Relaxed point defects in Cu2HgSnSeS3 (Cm)

Each is one defect in a periodic cell, named by the atoms that it adds and removes. Nearby atoms may have rearranged, and its site needn't be the most stable one. Unless it was free, the lattice is the bulk crystal's, which may come from another functional.

One S vacancy (Cu12Hg6S17Se6Sn6, charge -2), relaxed in r2SCAN:
47
Lattice="3.9602 -7.9959 -5.54 4.0336 -7.9959 5.5364 -7.9938 -7.9959 0.0035" pbc="T T T"
Hg -2.202 -14.943 -4.421
S 1.94 -9.903 -4.333
Sn -1.979 -12.316 -2.907
Hg -1.9 -8.138 -2.869
Sn 1.806 -16.008 -2.726
Hg -5.83 -11.975 -2.737
Hg 1.949 -11.965 -2.717
Sn 2.032 -8.009 -2.749
Se -3.854 -15.967 -1.403
S -0.147 -16.004 -1.346
S 4.083 -11.999 -1.261
Se -0.07 -20.041 -1.161
Se 3.888 -15.997 -1.216
S -3.868 -11.96 -1.19
Se -4.044 -8.06 -1.239
S 0.089 -7.977 -1.23
Se -0.058 -3.986 -1.202
Se -0.073 -11.954 -1.084
Cu -0.381 -22.24 -0.253
Cu -3.623 -5.957 -0.252
Cu -3.967 -13.953 -0.051
Cu 4.018 -10.011 -0.063
Cu 0.01 -17.824 0.04
Cu 0.003 -14.175 -0.005
Cu 3.971 -13.879 0.035
Cu 3.973 -18.12 0.097
Cu -0.043 -9.842 0.079
Cu 0.012 -6.089 0.064
Cu 0.047 -1.931 0.149
Cu -4.056 -10.147 0.165
S 2.017 -10.117 1.116
S 2.026 -5.909 1.14
S 1.967 -18.142 1.186
S -2.02 -17.927 1.176
S -2.011 -14.099 1.171
S 5.922 -14.081 1.232
S 1.965 -13.965 1.2
S -2.033 -9.898 1.235
S -1.977 -6.085 1.248
S -6.004 -9.946 1.337
Hg 1.934 -8.017 2.588
Sn -2.029 -16.012 2.696
Sn -5.995 -11.952 2.675
Hg -1.959 -12.042 2.726
Sn 2.02 -12.014 2.678
S 3.999 -8.152 4.165
S 0.118 -11.985 4.281

One S vacancy (Cu12Hg6S17Se6Sn6, charge -1, atomic moments summing to 0.8 μB), relaxed in r2SCAN:
47
Lattice="3.9602 -7.9959 -5.54 4.0336 -7.9959 5.5364 -7.9938 -7.9959 0.0035" pbc="T T T"
Hg -2.157 -14.872 -4.288
S 1.94 -9.907 -4.335
Sn -2.028 -12.247 -2.879
Hg -1.895 -8.121 -2.881
Hg -5.87 -11.978 -2.754
Sn 2.03 -8.016 -2.752
Sn 1.819 -16.018 -2.731
Hg 1.968 -11.967 -2.74
Se -3.844 -15.973 -1.419
S -0.137 -16.009 -1.354
S 4.078 -11.993 -1.258
Se -0.075 -20.03 -1.171
Se 3.891 -16.009 -1.197
S -3.888 -11.973 -1.203
Se -4.058 -8.065 -1.225
S 0.081 -7.986 -1.238
Se -0.062 -3.999 -1.199
Se -0.096 -11.941 -1.126
Cu -0.383 -22.241 -0.251
Cu -3.627 -5.971 -0.226
Cu -3.988 -13.965 -0.064
Cu 4.02 -10.007 -0.065
Cu 0.004 -17.821 0.032
Cu -0.017 -14.156 -0.042
Cu 3.974 -13.879 0.028
Cu 3.971 -18.125 0.089
Cu -0.009 -9.839 0.105
Cu 0.014 -6.1 0.063
Cu 0.045 -1.949 0.142
Cu -4.042 -10.157 0.153
S 2.036 -10.111 1.138
S 1.957 -18.166 1.171
S -2.021 -17.933 1.173
S -2.019 -14.095 1.154
S 5.928 -14.083 1.234
S 1.954 -13.957 1.175
S -2.019 -9.91 1.227
S 2.023 -5.899 1.15
S -5.994 -9.967 1.298
S -1.969 -6.094 1.256
Hg 1.94 -7.999 2.623
Sn -2.019 -16.007 2.675
Hg -1.953 -12.05 2.718
Sn 2.015 -12.027 2.688
Sn 1.984 -3.952 2.683
S 4.043 -8.142 4.198
S 0.112 -12.003 4.286

One Se vacancy (Cu12Hg6S18Se5Sn6, charge -2), loosely relaxed in r2SCAN:
47
Lattice="3.9602 -7.9959 -5.54 4.0336 -7.9959 5.5364 -7.9938 -7.9959 0.0035" pbc="T T T"
S 1.903 -9.91 -4.548
S -2.04 -14.033 -4.311
Sn -2.033 -12.051 -2.961
Hg 1.998 -11.914 -3.001
Sn 2.316 -8.03 -2.871
S -0.127 -15.985 -1.461
S 4.068 -11.955 -1.409
S 0.171 -7.991 -1.367
Se -0.079 -19.994 -1.273
Se 3.874 -15.986 -1.326
S -3.914 -11.988 -1.34
Se -0.071 -11.976 -1.298
Se -3.988 -7.987 -1.297
Se -0.048 -3.978 -1.277
Hg -3.132 -15.963 -1.202
Cu 3.945 -18.121 -0.093
Cu 0.003 -17.814 -0.117
Cu -0.004 -14.161 -0.115
Cu 3.952 -13.858 -0.098
Cu 0.031 -9.85 -0.054
Cu 0.016 -6.137 -0.057
Cu 0.065 -22.113 0.032
Cu -4.058 -10.101 0.002
Cu -4.055 -5.91 0.039
Cu 0.055 -1.88 0.035
Cu -3.903 -13.69 0.149
Cu 4.106 -10.311 0.139
S 5.946 -14.116 0.982
S 1.957 -18.08 1.068
S 1.96 -13.919 1.059
S 2.043 -10.065 1.069
S -2.004 -9.89 1.086
S -1.998 -6.076 1.093
S 2.027 -5.935 1.073
S -1.932 -17.958 1.204
S -1.934 -14.038 1.198
S -5.996 -9.953 1.209
Hg 2.235 -16.024 2.637
Hg 6.073 -12.209 2.615
Sn 2.01 -12.018 2.611
Sn -5.97 -11.923 2.566
Sn -1.964 -15.997 2.685
Hg -1.918 -11.889 2.688
Sn -2.148 -7.978 2.65
Hg 2.077 -7.996 2.687
S -3.861 -15.989 4.23
S 0.134 -12.039 4.2

One Sn vacancy (Cu12Hg6S18Se6Sn5, charge -4), loosely relaxed in r2SCAN:
47
Lattice="3.9602 -7.9959 -5.54 4.0336 -7.9959 5.5364 -7.9938 -7.9959 0.0035" pbc="T T T"
S -2.049 -13.953 -4.398
S 1.933 -9.965 -4.379
Hg 2.008 -12.374 -2.986
Sn 1.988 -8.035 -2.907
Sn -2.015 -12.047 -2.837
Hg -1.541 -16.023 -2.728
Se 3.565 -15.998 -1.368
Se -4.001 -15.972 -1.328
S -3.934 -12.008 -1.291
S 4.039 -12.004 -1.299
Se -4.104 -7.998 -1.266
S 0.114 -7.971 -1.319
Se -0.051 -3.972 -1.268
Se -0.062 -19.963 -1.244
S 0.287 -15.965 -1.193
Se -0.027 -11.972 -1.237
Cu 4 -17.977 -0.08
Cu 3.938 -14.007 -0.106
Cu 0.01 -22.106 -0.018
Cu 0.017 -17.817 0.026
Cu -0.041 -14.133 0.045
Cu -4.012 -13.915 0.023
Cu 3.956 -10.09 -0.033
Cu -0.067 -9.851 0.04
Cu -0.036 -6.12 0.045
Cu -3.959 -5.88 0.041
Cu -0.008 -1.872 0.021
Cu -3.974 -10.126 0.06
S -2.05 -17.925 1.137
S 5.949 -14.112 1.082
S 1.971 -10.042 1.127
S -2.042 -9.717 1.109
S -2.014 -6.267 1.082
S 1.994 -18.124 1.164
S -2.047 -13.998 1.218
S 1.962 -13.878 1.167
S -6.012 -10.064 1.155
S 1.973 -5.922 1.153
Hg -1.905 -20.049 2.641
Sn -2.024 -15.974 2.63
Hg -1.89 -11.604 2.579
Hg 2.076 -16.006 2.684
Sn 1.955 -11.948 2.684
Sn 1.981 -4.004 2.682
Hg 1.777 -8.007 2.939
S -3.905 -15.999 4.207
S 0.071 -11.974 4.255

One Sn vacancy (Cu12Hg6S18Se6Sn5, charge -3, atomic moments summing to 0.9 μB), loosely relaxed in r2SCAN:
47
Lattice="3.9602 -7.9959 -5.54 4.0336 -7.9959 5.5364 -7.9938 -7.9959 0.0035" pbc="T T T"
S -2.036 -13.958 -4.402
S 1.928 -9.961 -4.379
Hg 2.002 -12.337 -2.967
Sn 1.99 -8.031 -2.905
Hg -1.562 -16.022 -2.755
Sn -2.017 -12.055 -2.837
Se 3.547 -15.991 -1.389
Se -0.051 -19.975 -1.26
Se -3.991 -15.975 -1.326
S -3.935 -12.015 -1.291
S 4.044 -12.006 -1.295
Se -4.093 -7.995 -1.258
S 0.12 -7.973 -1.309
Se -0.048 -3.96 -1.272
S 0.242 -15.994 -1.169
Se -0.031 -11.971 -1.231
Cu 3.997 -17.947 -0.081
Cu 3.926 -14.013 -0.107
Cu 0.021 -22.105 -0.027
Cu -0.006 -17.854 0.044
Cu -0.07 -14.143 0.023
Cu -4.029 -13.921 0.026
Cu 3.952 -10.081 -0.034
Cu -0.017 -6.068 0.005
Cu -3.925 -5.847 0.04
Cu -0.014 -1.871 0.025
Cu -3.96 -10.131 0.052
Cu -0.065 -9.846 0.056
S -2.051 -17.932 1.137
S 5.954 -14.124 1.069
S 1.974 -10.049 1.145
S -2.043 -9.704 1.119
S -1.987 -6.222 1.066
S 2 -18.126 1.172
S -2.054 -14.004 1.216
S 1.956 -13.889 1.166
S -6.005 -10.076 1.152
S 1.974 -5.939 1.177
Hg -1.895 -20.072 2.63
Sn -2.026 -15.976 2.637
Hg -1.885 -11.604 2.566
Hg 2.085 -16.008 2.694
Sn 1.956 -11.964 2.678
Sn 1.98 -4.005 2.683
Hg 1.78 -8.026 2.966
S -3.908 -16.006 4.206
S 0.071 -11.955 4.254

One interstitial S atom (Cu12Hg6S19Se6Sn6, charge -2), loosely relaxed in r2SCAN:
49
Lattice="3.9602 -7.9959 -5.54 4.0336 -7.9959 5.5364 -7.9938 -7.9959 0.0035" pbc="T T T"
S -2.449 -14.094 -4.529
S 2.028 -9.972 -4.375
S 0.563 -13.605 -3.788
Hg -1.868 -16.044 -2.909
Sn -1.667 -12.328 -2.912
Hg -1.9 -8.208 -2.916
Sn 2.043 -8.026 -2.902
Sn 1.896 -15.671 -2.753
Hg -5.72 -12.061 -2.772
Hg 2.098 -11.945 -2.624
S -3.658 -11.936 -1.391
S 0.151 -7.997 -1.364
Se -0.145 -19.969 -1.301
Se -4.058 -8.041 -1.292
Se -0.004 -3.962 -1.305
Se -3.988 -15.994 -1.247
S 0.012 -16.045 -1.154
S 4.148 -11.954 -1.194
Se 3.736 -16.114 -0.881
Se -0.089 -11.833 -0.905
Cu 0.554 -6.043 -0.296
Cu -0.28 -22.16 -0.194
Cu -3.531 -13.818 -0.177
Cu -4.415 -5.956 -0.22
Cu 0.022 -1.855 -0.056
Cu 0.118 -14.089 0.008
Cu 3.965 -13.864 0.005
Cu -3.922 -10.136 0.018
Cu 4.065 -18.28 0.099
Cu 0.028 -17.948 0.097
Cu 4.04 -10.078 0.082
Cu 0.039 -9.703 0.179
S 2.518 -5.812 0.914
S -5.984 -10.105 1.064
S 2.033 -18.328 1.192
S -1.985 -17.915 1.225
S 5.899 -14.059 1.178
S -1.815 -14.027 1.244
S 2.025 -13.96 1.238
S 2.048 -10.055 1.225
S -2.031 -9.64 1.227
S -0.325 -6.392 1.718
Sn 1.942 -4.097 2.537
Hg -2.027 -11.793 2.605
Sn -2.075 -15.971 2.696
Sn 1.986 -12.014 2.698
Hg 1.612 -7.892 2.691
S 3.908 -8.036 4.091
S 0.04 -12.017 4.181

One interstitial S atom (Cu12Hg6S19Se6Sn6, charge -3, atomic moments summing to 0.7 μB), loosely relaxed in r2SCAN:
49
Lattice="3.9602 -7.9959 -5.54 4.0336 -7.9959 5.5364 -7.9938 -7.9959 0.0035" pbc="T T T"
S -2.474 -14.079 -4.529
S 2.051 -9.995 -4.376
S 0.525 -13.46 -3.79
Hg -1.807 -16.121 -3.022
Sn -1.647 -12.321 -2.93
Hg -1.896 -8.237 -2.87
Sn 2.098 -8.053 -2.903
Sn 1.907 -15.599 -2.798
Hg -5.717 -12.076 -2.777
Hg 2.071 -11.88 -2.453
Se -0.273 -19.977 -1.363
S -3.647 -11.972 -1.397
S 0.194 -8.037 -1.367
Se -3.894 -16.07 -1.301
Se -4.025 -8.001 -1.254
Se -0.003 -3.997 -1.321
S 0.038 -16.045 -1.191
Se 3.802 -16.101 -0.976
S 4.038 -11.956 -0.958
Se -0.166 -11.843 -0.831
Cu 0.608 -6.089 -0.312
Cu -0.29 -22.13 -0.235
Cu -3.494 -13.876 -0.209
Cu -4.453 -5.9 -0.217
Cu 0.055 -1.883 -0.063
Cu 0.022 -17.973 0.041
Cu 0.102 -14.125 0.01
Cu -3.842 -10.158 -0.016
Cu 4.082 -18.246 0.076
Cu 3.938 -13.928 0.09
Cu 4.034 -10.033 0.185
Cu 0.062 -9.696 0.212
S 2.579 -5.993 0.874
S -5.913 -10.122 0.959
S 2.04 -18.305 1.174
S -1.948 -17.899 1.25
S 5.914 -14.092 1.18
S -2 -9.604 1.23
S -1.81 -14.031 1.264
S 1.983 -14.003 1.279
S 2.032 -10.014 1.302
S -0.396 -6.172 1.695
Sn 1.692 -4.187 2.451
Hg -2.164 -11.779 2.613
Sn -2.038 -15.96 2.727
Sn 1.969 -12.021 2.702
Hg 1.683 -7.77 2.659
S -0.003 -11.984 4.139
S 3.961 -8.049 4.11

One interstitial Se atom (Cu12Hg6S18Se7Sn6, charge -2), loosely relaxed in r2SCAN:
49
Lattice="3.9602 -7.9959 -5.54 4.0336 -7.9959 5.5364 -7.9938 -7.9959 0.0035" pbc="T T T"
S -2.302 -13.951 -4.379
S 1.961 -9.884 -4.345
Hg -1.789 -16.161 -2.988
Sn -2.021 -12.003 -2.949
Sn 2.019 -7.987 -2.836
Hg -2 -8.007 -2.737
Hg 2.069 -11.77 -2.423
S -3.861 -11.945 -1.363
Se -0.261 -19.975 -1.273
Se -3.912 -16.028 -1.336
S 0.083 -16.02 -1.268
S 0.121 -7.978 -1.269
Se 0.002 -3.939 -1.337
Se 3.891 -15.96 -1.184
Se -0.159 -11.972 -1.186
Se -4.169 -8.015 -1.236
S 4.12 -11.794 -0.85
Cu -3.535 -13.881 -0.258
Cu 0.739 -6.05 -0.264
Cu -0.151 -22.099 -0.102
Cu -4.443 -5.774 -0.113
Cu -0.023 -17.914 0.003
Cu 0.144 -14.134 -0.018
Cu 3.993 -13.851 0.046
Cu -3.936 -10.151 0.041
Cu -0.007 -1.884 0.027
Cu 4.02 -18.034 0.052
Cu -0.054 -9.841 0.069
Cu 3.885 -9.873 0.262
S -2.629 -6.649 0.841
S 2.617 -6.008 0.991
S 1.974 -18.047 1.127
S -2.014 -17.842 1.138
S -5.989 -10.168 1.069
S -1.805 -14.088 1.169
S 5.943 -14.091 1.17
S 2.008 -13.936 1.225
S -2.009 -10.074 1.237
S 1.87 -10.005 1.27
Se -0.433 -5.418 1.76
Hg -1.86 -19.951 2.592
Sn -2.029 -8.041 2.644
Sn 1.688 -4.162 2.608
Sn -2.069 -15.996 2.678
Sn 1.962 -11.984 2.706
Hg 1.948 -7.765 2.657
Hg -2.101 -12.124 2.798
S 4.035 -8.016 4.231
S 0.065 -11.917 4.276

One interstitial Se atom (Cu12Hg6S18Se7Sn6, charge -1, atomic moments summing to 0.7 μB), loosely relaxed in r2SCAN:
49
Lattice="3.9602 -7.9959 -5.54 4.0336 -7.9959 5.5364 -7.9938 -7.9959 0.0035" pbc="T T T"
S -2.234 -13.931 -4.398
S 1.974 -9.832 -4.366
Hg -1.862 -16.101 -2.96
Sn -2.022 -12.001 -2.919
Hg -1.977 -8.018 -2.762
Sn 2.005 -7.945 -2.823
Hg 2.065 -11.643 -2.515
Se -0.241 -19.964 -1.279
Se -3.947 -16.003 -1.292
S 0.053 -16.034 -1.258
S -3.868 -11.975 -1.334
Se -4.16 -8.04 -1.256
S 0.115 -7.975 -1.256
Se -0.01 -3.903 -1.312
Se 3.891 -15.979 -1.173
Se -0.12 -11.987 -1.197
S 4.089 -11.828 -0.917
Cu 0.67 -6.013 -0.3
Cu -3.569 -13.886 -0.161
Cu -4.362 -5.805 -0.162
Cu -0.119 -22.076 -0.074
Cu -0.004 -17.916 0.022
Cu 0.159 -14.142 -0.03
Cu 3.989 -13.855 0.039
Cu -3.96 -10.154 0.036
Cu 0.01 -1.844 0.031
Cu 4.019 -18.05 0.059
Cu -0.026 -9.857 0.061
Cu 3.943 -9.913 0.227
S -2.56 -6.631 0.869
S 2.525 -5.999 1.001
S 1.989 -18.059 1.14
S -5.991 -10.138 1.095
S -1.982 -17.858 1.172
S -1.783 -14.093 1.179
S 5.953 -14.066 1.158
S 2.02 -13.935 1.222
S -2.007 -10.088 1.197
S 1.916 -10.03 1.236
Se -0.654 -5.519 1.704
Hg -1.868 -19.973 2.633
Sn 1.722 -4.142 2.612
Sn -2.077 -15.99 2.689
Sn 1.976 -11.989 2.704
Sn -2.049 -8.139 2.693
Hg 1.941 -7.83 2.655
Hg -2.083 -12.115 2.788
S -3.961 -15.977 4.234
S 0.076 -11.911 4.265

One interstitial Cu atom (Cu13Hg6S18Se6Sn6, charge +1), loosely relaxed in r2SCAN:
49
Lattice="3.9602 -7.9959 -5.54 4.0336 -7.9959 5.5364 -7.9938 -7.9959 0.0035" pbc="T T T"
S 1.964 -9.742 -4.534
S -2.05 -13.9 -4.417
Hg -1.959 -15.992 -2.897
Sn -2.09 -11.986 -2.893
Hg 1.696 -11.512 -2.883
Sn 1.946 -7.884 -2.88
Cu 3.27 -13.563 -2.675
Se 3.927 -15.95 -1.367
S 4.132 -11.953 -1.374
S 0.039 -16.042 -1.285
S -3.956 -12.004 -1.321
S 0.099 -7.966 -1.263
Se 3.937 -7.989 -1.28
Se 0.005 -19.971 -1.241
Se -0.135 -12.043 -1.204
Se -4.028 -7.967 -1.242
Se -0.069 -4.032 -1.2
Cu 3.988 -13.854 -0.068
Cu -3.993 -10.115 -0.054
Cu 0.058 -1.889 -0.067
Cu 0.002 -22.089 -0.017
Cu 3.974 -18.081 -0.019
Cu -0.005 -17.9 0.036
Cu 0.032 -14.183 0.021
Cu -3.961 -13.889 -0.04
Cu 3.961 -10.05 0.032
Cu -0.013 -9.884 -0.037
Cu -4.02 -5.842 -0.006
Cu 0.023 -6.117 0.191
S 2.001 -18.045 1.133
S -2.03 -17.93 1.134
S -1.991 -14.125 1.1
S 5.976 -14.031 1.07
S 2.012 -13.927 1.113
S -5.978 -10.064 1.094
S 1.967 -10.133 1.106
S -2.017 -10.047 1.08
S -2.027 -6.208 1.191
S 2.061 -5.921 1.155
Sn -5.878 -11.953 2.637
Sn -2.099 -8.201 2.645
Hg 2.181 -8.094 2.632
Hg -1.972 -20.003 2.683
Sn -1.961 -16.015 2.662
Hg 2.121 -15.983 2.699
Hg -1.866 -12.105 2.673
Sn 2.025 -12.03 2.675
S -3.847 -15.973 4.233
S 0.14 -11.968 4.244

One interstitial Hg atom (Cu12Hg7S18Se6Sn6, charge +2), loosely relaxed in r2SCAN:
49
Lattice="3.9602 -7.9959 -5.54 4.0336 -7.9959 5.5364 -7.9938 -7.9959 0.0035" pbc="T T T"
S 2.027 -9.637 -4.519
S -2.078 -13.962 -4.414
Hg -1.942 -16.018 -2.875
Sn -2.222 -12.08 -2.868
Sn 2.029 -7.757 -2.859
Hg 2.977 -13.116 -2.79
Hg 1.058 -10.972 -2.835
S 0.06 -16.106 -1.297
Se 3.912 -16.006 -1.281
S -4.037 -12.042 -1.262
S 0.133 -8.035 -1.311
Se 0.086 -20.002 -1.227
Se -0.237 -12.215 -1.173
S 4.291 -11.891 -1.227
Se -4.039 -8.024 -1.231
Se 3.972 -7.968 -1.24
Se -0.084 -4.062 -1.163
Cu 4.003 -13.883 -0.052
Cu 0.033 -9.976 -0.091
Cu -0.008 -22.124 -0.037
Cu 3.979 -18.091 0.05
Cu 0.006 -17.937 0.049
Cu -3.996 -13.907 0.04
Cu -3.974 -10.155 -0.014
Cu -4.056 -5.913 -0.015
Cu 0.112 -1.933 -0.034
Cu 0.058 -14.363 0.136
Cu 3.96 -10.019 0.065
Cu 0.032 -6.194 0.062
S -2.018 -17.918 1.135
S -1.988 -14.149 1.126
S 5.999 -13.952 1.071
S 2.033 -13.945 1.139
S -5.948 -10.094 1.135
S -1.979 -10.109 1.065
S 1.963 -10.148 1.13
S -2.084 -6.396 1.057
S 1.984 -18.117 1.187
S 2.012 -5.954 1.191
Sn -1.985 -16.032 2.69
Hg 2.102 -16.007 2.704
Hg -1.775 -12.135 2.688
Sn -5.772 -11.982 2.655
Sn 2.014 -12.041 2.7
Hg 5.981 -11.947 2.703
Sn -2.05 -8.317 2.676
Hg 2.115 -8.102 2.679
S -3.869 -16.026 4.248
S 0.167 -11.99 4.313

One interstitial Sn atom (Cu12Hg6S18Se6Sn7, charge +4), loosely relaxed in r2SCAN:
49
Lattice="3.9602 -7.9959 -5.54 4.0336 -7.9959 5.5364 -7.9938 -7.9959 0.0035" pbc="T T T"
S 1.997 -9.717 -4.528
S -2.084 -13.882 -4.396
Hg 1.455 -11.37 -2.882
Sn 1.924 -7.854 -2.856
Hg -2.027 -15.897 -2.838
Sn 3.78 -13.853 -2.846
Sn -2.151 -11.996 -2.845
Se 3.873 -16.06 -1.393
S 4.13 -11.81 -1.387
S -4.017 -12.019 -1.276
S 0.076 -8.036 -1.252
Se 0.055 -19.947 -1.164
S -0.046 -16.077 -1.222
Se -0.154 -12.148 -1.182
Se -4.009 -7.964 -1.221
Se 3.877 -8.003 -1.236
Se -0.099 -3.997 -1.16
Cu -3.951 -13.925 -0.063
Cu -4.028 -10.121 -0.061
Cu -0.069 -9.973 -0.068
Cu 0.07 -1.846 -0.065
Cu -0.025 -22.045 0.028
Cu 3.997 -13.776 -0.015
Cu 0.001 -6.134 -0.002
Cu -4.089 -5.848 -0.046
Cu 3.994 -18.222 0.134
Cu -0.016 -17.904 0.112
Cu -0.01 -14.252 0.099
Cu 3.964 -10.019 0.138
S -2.056 -10.117 1.046
S -2.036 -14.132 1.136
S 2 -13.95 1.092
S 5.959 -14.008 1.087
S 1.899 -10.209 1.072
S -5.985 -9.938 1.084
S 1.993 -18.052 1.189
S -2.032 -17.937 1.198
S -2.169 -6.279 1.17
S 2.014 -5.869 1.288
Sn -2.281 -8.359 2.65
Sn -1.958 -16.004 2.704
Hg 2.121 -15.962 2.693
Hg -1.871 -12.128 2.678
Sn 2.013 -12.086 2.687
Hg 5.986 -12.026 2.714
Sn -5.718 -11.724 2.671
Hg 2.378 -8.408 2.682
S 0.12 -11.961 4.236
S -3.839 -15.908 4.289

One interstitial Sn atom (Cu12Hg6S18Se6Sn7, charge +2), loosely relaxed in r2SCAN:
49
Lattice="3.9602 -7.9959 -5.54 4.0336 -7.9959 5.5364 -7.9938 -7.9959 0.0035" pbc="T T T"
S -2.104 -13.644 -4.386
S 1.903 -9.878 -4.412
Sn -1.964 -11.573 -3.052
Hg -1.145 -16.828 -2.968
Hg 2.085 -11.943 -2.897
Sn 1.832 -7.971 -2.885
Sn -2.345 -14.361 -1.705
S -3.815 -11.904 -1.397
S 0.321 -15.903 -1.288
S 4.029 -12.013 -1.274
Se -0.061 -11.835 -1.318
S -0.036 -7.967 -1.313
Se -0.086 -3.948 -1.279
Se -0.136 -19.908 -1.224
Se 4.082 -15.887 -1.237
Se 3.748 -8.203 -1.212
Se -4.084 -7.966 -1.14
Cu 4.01 -18.013 -0.082
Cu -0.103 -13.957 -0.05
Cu -0.109 -6.086 -0.078
Cu -0.042 -17.788 0.005
Cu -0.008 -9.815 0.025
Cu -0.105 -1.844 -0.047
Cu -0.038 -22.009 0.085
Cu 3.941 -13.846 0.068
Cu 4.012 -10.266 0.131
Cu -3.981 -10.121 0.055
Cu -4.071 -5.872 0.089
Cu -4.11 -14.302 0.403
S 2.004 -17.732 0.994
S -6.118 -10.288 1.003
S 1.887 -13.804 1.099
S 1.967 -10.056 1.14
S -2.047 -6.023 1.122
S 1.818 -5.989 1.128
S -2.009 -17.87 1.168
S 5.939 -14.03 1.165
S -1.992 -9.897 1.174
S -2.049 -14.038 1.305
Sn -1.738 -7.923 2.601
Hg -1.901 -19.979 2.72
Hg 1.975 -15.762 2.723
Sn 1.936 -11.938 2.688
Hg 2.235 -8.056 2.689
Sn 1.931 -4.15 2.704
Sn -1.999 -16.016 2.77
Hg -1.925 -11.887 2.832
S -3.861 -15.892 4.341
S 0.108 -11.976 4.316

One interstitial Sn atom (Cu12Hg6S18Se6Sn7, charge +3, atomic moments summing to 0.8 μB), loosely relaxed in r2SCAN:
49
Lattice="3.9602 -7.9959 -5.54 4.0336 -7.9959 5.5364 -7.9938 -7.9959 0.0035" pbc="T T T"
S 1.987 -9.734 -4.528
S -2.105 -13.904 -4.386
Sn 3.482 -13.62 -2.887
Sn -2.102 -11.993 -2.869
Sn 1.948 -7.869 -2.869
Hg -2.009 -15.947 -2.844
Hg 1.61 -11.399 -2.818
Se 3.841 -15.975 -1.383
S -0.003 -16.078 -1.26
S -3.975 -12.009 -1.299
S 0.095 -8.073 -1.285
Se -4.061 -8.003 -1.255
Se 0.076 -19.973 -1.175
Se -0.123 -12.162 -1.197
Se 3.9 -7.94 -1.224
Se -0.085 -4.049 -1.156
S 4.26 -11.721 -1.145
Cu 3.993 -13.761 -0.054
Cu -0.017 -10.001 -0.064
Cu -4.147 -5.869 -0.062
Cu 0.067 -1.89 -0.058
Cu -0.037 -22.082 0.019
Cu -3.99 -13.863 -0.007
Cu -4.018 -10.132 -0.048
Cu 0.001 -6.203 0.033
Cu 3.991 -18.147 0.071
Cu 0.011 -17.906 0.083
Cu 0.011 -14.255 0.091
Cu 3.975 -9.927 0.198
S -2.211 -6.512 0.947
S -2.026 -10.192 1.037
S -2.024 -14.155 1.115
S 5.952 -14.021 1.088
S 2.007 -13.925 1.117
S 1.923 -10.139 1.148
S -5.983 -10.001 1.107
S 2.009 -18.047 1.173
S -1.991 -17.928 1.208
S 2.007 -5.867 1.253
Sn -2.239 -8.391 2.603
Sn -2.001 -16.012 2.699
Hg 2.098 -15.958 2.702
Hg -1.847 -12.176 2.689
Sn 2.011 -12.049 2.702
Hg 6.004 -12.023 2.713
Sn -5.789 -11.786 2.732
Hg 2.224 -8.158 2.682
S -3.866 -15.959 4.28
S 0.126 -11.965 4.26

Se in place of one Cu atom (Cu11Hg6S18Se7Sn6, charge +1), loosely relaxed in r2SCAN:
48
Lattice="3.9602 -7.9959 -5.54 4.0336 -7.9959 5.5364 -7.9938 -7.9959 0.0035" pbc="T T T"
S 1.916 -9.926 -4.449
S -1.745 -13.973 -4.264
Hg 2.031 -12.005 -2.901
Sn -1.999 -11.948 -2.876
Hg -1.953 -16.237 -2.767
Sn 1.957 -8.07 -2.848
Se -0.09 -19.825 -1.287
Se 3.897 -15.972 -1.26
S 0.086 -15.904 -1.293
S -3.9 -11.992 -1.322
S 4.049 -11.94 -1.329
Se -4.067 -7.984 -1.269
S 0.067 -8.043 -1.287
Se -0.064 -4.124 -1.298
Se -0.039 -11.915 -1.243
Se 3.926 -7.959 -1.224
Cu 3.834 -13.837 -0.096
Cu -3.88 -5.858 -0.084
Cu 3.963 -18.101 -0.016
Cu -0.007 -17.784 -0.03
Cu -0.03 -14.028 -0.047
Cu -3.965 -13.852 0
Cu -4.006 -10.106 -0.028
Cu 3.995 -10.09 0.004
Cu 0.036 -6.187 0.01
Cu -0.048 -2.096 -0.039
Cu 0.015 -9.869 0.059
Se -0.113 -22.585 0.52
S 1.966 -18.058 1.11
S -2.013 -17.844 1.104
S -2.002 -14.01 1.121
S 1.911 -13.901 1.138
S -6.037 -10.109 1.061
S 2.006 -10.06 1.147
S -2.028 -9.877 1.1
S -1.96 -6.072 1.11
S 2.013 -5.882 1.109
S 5.649 -14.048 1.253
Sn -1.98 -15.92 2.632
Sn -2.033 -7.984 2.642
Hg 1.976 -7.931 2.618
Hg -1.887 -19.795 2.724
Hg 2.113 -15.99 2.672
Sn 1.97 -11.983 2.652
Hg -1.979 -11.927 2.681
Sn 1.996 -3.972 2.656
S 0.091 -11.961 4.209
S 4.076 -8.232 4.187

Cu in place of one S atom (Cu13Hg6S17Se6Sn6, charge +1), loosely relaxed in r2SCAN:
48
Lattice="3.9602 -7.9959 -5.54 4.0336 -7.9959 5.5364 -7.9938 -7.9959 0.0035" pbc="T T T"
S 1.877 -9.93 -4.466
S -2.024 -13.978 -4.364
Hg 2.076 -12.026 -2.954
Sn 2.03 -8.018 -2.955
Sn 1.54 -15.963 -2.916
Sn -2.055 -12.061 -2.87
Hg 2.064 -4.234 -2.843
Hg -1.319 -16.008 -2.616
Se -3.905 -15.974 -1.385
Se -0.018 -20.035 -1.327
Se 3.639 -15.99 -1.349
S -3.939 -11.978 -1.29
Se -0.046 -11.979 -1.283
S 4.064 -11.987 -1.329
S 0.159 -7.964 -1.334
Se -0.043 -3.93 -1.272
Se -4.048 -7.963 -1.231
Cu 3.931 -18.069 -0.099
Cu -4.102 -13.915 -0.073
Cu 3.949 -13.915 -0.112
Cu 3.908 -10.066 -0.104
Cu 0.032 -9.856 -0.062
Cu 0.012 -6.068 -0.067
Cu 0.057 -22.134 0.017
Cu -1.26 -16.02 -0.03
Cu -4.027 -10.09 0.021
Cu -3.987 -5.856 0.032
Cu -0.006 -1.851 0.055
Cu -0.082 -18.282 0.301
Cu -0.083 -13.72 0.369
S 5.95 -14.113 1.012
S -1.99 -9.847 1.027
S 1.977 -18.107 1.141
S -2.102 -17.893 1.114
S -2.104 -14.167 1.123
S 1.983 -10.033 1.109
S -1.973 -6.084 1.06
S 1.96 -5.926 1.128
S 2.003 -13.909 1.152
S -6.005 -10.023 1.174
Sn 2.011 -11.954 2.648
Hg -1.845 -11.774 2.637
Sn 1.987 -3.971 2.626
Hg 2.112 -16.036 2.7
Hg 1.871 -7.982 2.707
Sn -2.075 -16.031 2.808
S 0.116 -11.993 4.216
S 3.976 -8.002 4.243
